Relaxed crystal structures

Na4HgTl (Fmmm), relaxed in r2SCAN:
{"group": "Fmmm", "cell": {"a": 5.731, "b": 9.952, "c": 24.097}, "sites": [["Na", "8h", 0, 0.1658, 0], ["Na", "8i", 0, 0, 0.3016], ["Na", "16m", 0, 0.1671, 0.1337], ["Hg", "8f", 0.25, 0.25, 0.25], ["Tl", "8i", 0, 0, 0.4368]]}

Na2TlIn (F-43m), relaxed in r2SCAN:
{"group": "F-43m", "cell": {"a": 7.403}, "sites": [["Tl", "4a", 0, 0, 0], ["In", "4c", 0.25, 0.25, 0.25], ["Na", "4b", 0.5, 0.5, 0.5], ["Na", "4d", 0.75, 0.75, 0.75]]}

Na2TlGa (F-43m), relaxed in r2SCAN:
{"group": "F-43m", "cell": {"a": 7.157}, "sites": [["Tl", "4a", 0, 0, 0], ["Ga", "4c", 0.25, 0.25, 0.25], ["Na", "4b", 0.5, 0.5, 0.5], ["Na", "4d", 0.75, 0.75, 0.75]]}

Na5TlGa4 (I41/a), relaxed in r2SCAN:
{"group": "I4_1/a", "origin": 1, "cell": {"a": 10.994, "c": 6.947}, "sites": [["Tl", "4a", 0, 0, 0], ["Ga", "16f", 0.2057, 0.104, 0.2651], ["Na", "4b", 0, 0, 0.5], ["Na", "16f", 0.2104, 0.0967, 0.743]]}

Na5TlIn2Ga2 (I-4), relaxed in r2SCAN:
{"group": "I-4", "cell": {"a": 11.586, "c": 7.094}, "sites": [["Tl", "2a", 0, 0, 0], ["Tl", "2c", 0, 0.5, 0.25], ["Ga", "8g", 0.2021, 0.1034, 0.2397], ["In", "8g", 0.2951, 0.8941, 0.0122], ["Na", "2b", 0, 0, 0.5], ["Na", "2d", 0, 0.5, 0.75], ["Na", "8g", 0.2046, 0.0931, 0.7515], ["Na", "8g", 0.2963, 0.8981, 0.4946]]}

Na2InGa (F-43m), relaxed in r2SCAN:
{"group": "F-43m", "cell": {"a": 7.078}, "sites": [["In", "4a", 0, 0, 0], ["Ga", "4c", 0.25, 0.25, 0.25], ["Na", "4b", 0.5, 0.5, 0.5], ["Na", "4d", 0.75, 0.75, 0.75]]}

Na3TlInGa (Imm2), relaxed in r2SCAN:
{"group": "Imm2", "cell": {"a": 5.08, "b": 15.26, "c": 7.27}, "sites": [["Tl", "2a", 0, 0, 0.99], ["Tl", "2b", 0, 0.5, 0.7647], ["Ga", "4d", 0, 0.3287, -0.0018], ["In", "4d", 0, 0.1742, 0.7374], ["Na", "2a", 0, 0, 0.5003], ["Na", "2b", 0, 0.5, 0.2277], ["Na", "4d", 0, 0.3415, 0.4938], ["Na", "4d", 0, 0.1686, 0.2544]]}

Na8Tl3In3Ga2 (R3m), relaxed in r2SCAN:
{"group": "R3m", "cell": {"a": 10.269, "c": 12.589}, "sites": [["Ga", "3a", 0, 0, 0.118], ["Ga", "3a", 0, 0, 0.8786], ["Tl", "9b", 0.164, 0.328, 0.2069], ["In", "9b", 0.8372, 0.6744, 0.7934], ["Na", "3a", 0, 0, 0.3684], ["Na", "3a", 0, 0, 0.6282], ["Na", "9b", 0.1709, 0.3418, 0.7102], ["Na", "9b", 0.8304, 0.6608, 0.2905]]}

Na8Zn2Tl3In3 (R3m), relaxed in r2SCAN:
{"group": "R3m", "cell": {"a": 10.186, "c": 12.809}, "sites": [["Zn", "3a", 0, 0, 0.118], ["Zn", "3a", 0, 0, 0.8386], ["Tl", "9b", 0.1618, 0.3236, 0.186], ["In", "9b", 0.8394, 0.6788, 0.7754], ["Na", "3a", 0, 0, 0.3555], ["Na", "3a", 0, 0, 0.6031], ["Na", "9b", 0.1729, 0.3458, 0.6915], ["Na", "9b", 0.8278, 0.6556, 0.2698]]}
